Relaxed crystal structures

AgZn3InS5 (P21), relaxed in r2SCAN:
{"group": "P2_1", "cell": {"a": 7.812, "b": 6.444, "c": 17.158, "beta": 96.56}, "sites": [["Zn", "2a", 0.0152, -0.0004, 0.0649], ["Zn", "2a", 0.5176, -0.0005, 0.065], ["Ag", "2a", 0.3151, 0.0104, 0.2652], ["In", "2a", 0.8185, 0.0009, 0.2733], ["Zn", "2a", 0.6188, -0.0022, 0.4698], ["Zn", "2a", 0.1162, -0.0023, 0.471], ["Zn", "2a", 0.4134, -0.0002, 0.6584], ["Zn", "2a", 0.9165, 0, 0.6596], ["In", "2a", 0.7162, -0.0009, 0.8664], ["Ag", "2a", 0.2158, 0.0094, 0.863], ["S", "2a", 0.0175, 0.3613, 0.0613], ["S", "2a", 0.5133, 0.3611, 0.0611], ["S", "2a", 0.3187, 0.4, 0.2742], ["S", "2a", 0.8187, 0.3853, 0.2783], ["S", "2a", 0.6161, 0.3665, 0.4695], ["S", "2a", 0.1183, 0.3663, 0.4678], ["S", "2a", 0.4154, 0.3628, 0.657], ["S", "2a", 0.9135, 0.3629, 0.6562], ["S", "2a", 0.7186, 0.3828, 0.8748], ["S", "2a", 0.2164, 0.3996, 0.867]]}

AgHg2GaS4 (I-42m), relaxed in r2SCAN:
{"group": "I-42m", "cell": {"a": 5.841, "c": 11.124}, "sites": [["Ag", "2a", 0, 0, 0], ["Hg", "4d", 0, 0.5, 0.25], ["Ga", "2b", 0, 0, 0.5], ["S", "8i", 0.2304, 0.2304, 0.3856]]}

Ag2BeGeS4 (I-4), relaxed in r2SCAN:
{"group": "I-4", "cell": {"a": 5.67, "c": 9.837}, "sites": [["Ag", "2a", 0, 0, 0], ["Ag", "2c", 0, 0.5, 0.25], ["Be", "2b", 0, 0, 0.5], ["Ge", "2d", 0, 0.5, 0.75], ["S", "8g", 0.194, 0.2426, 0.6193]]}

AgHg2InS4 (Cm), relaxed in r2SCAN:
{"group": "Cm", "cell": {"a": 15.212, "b": 4.146, "c": 7.213, "beta": 116.86}, "sites": [["Ag", "2a", 0, 0, 0], ["Hg", "2a", 0.2412, 0, 0.8891], ["Hg", "2a", 0.7478, 0, 0.4296], ["In", "2a", 0.4949, 0, 0.4698], ["S", "2a", 0.0486, 0, 0.699], ["S", "2a", 0.3109, 0, 0.2997], ["S", "2a", 0.5621, 0, 0.2197], ["S", "2a", 0.8131, 0, 0.8159]]}
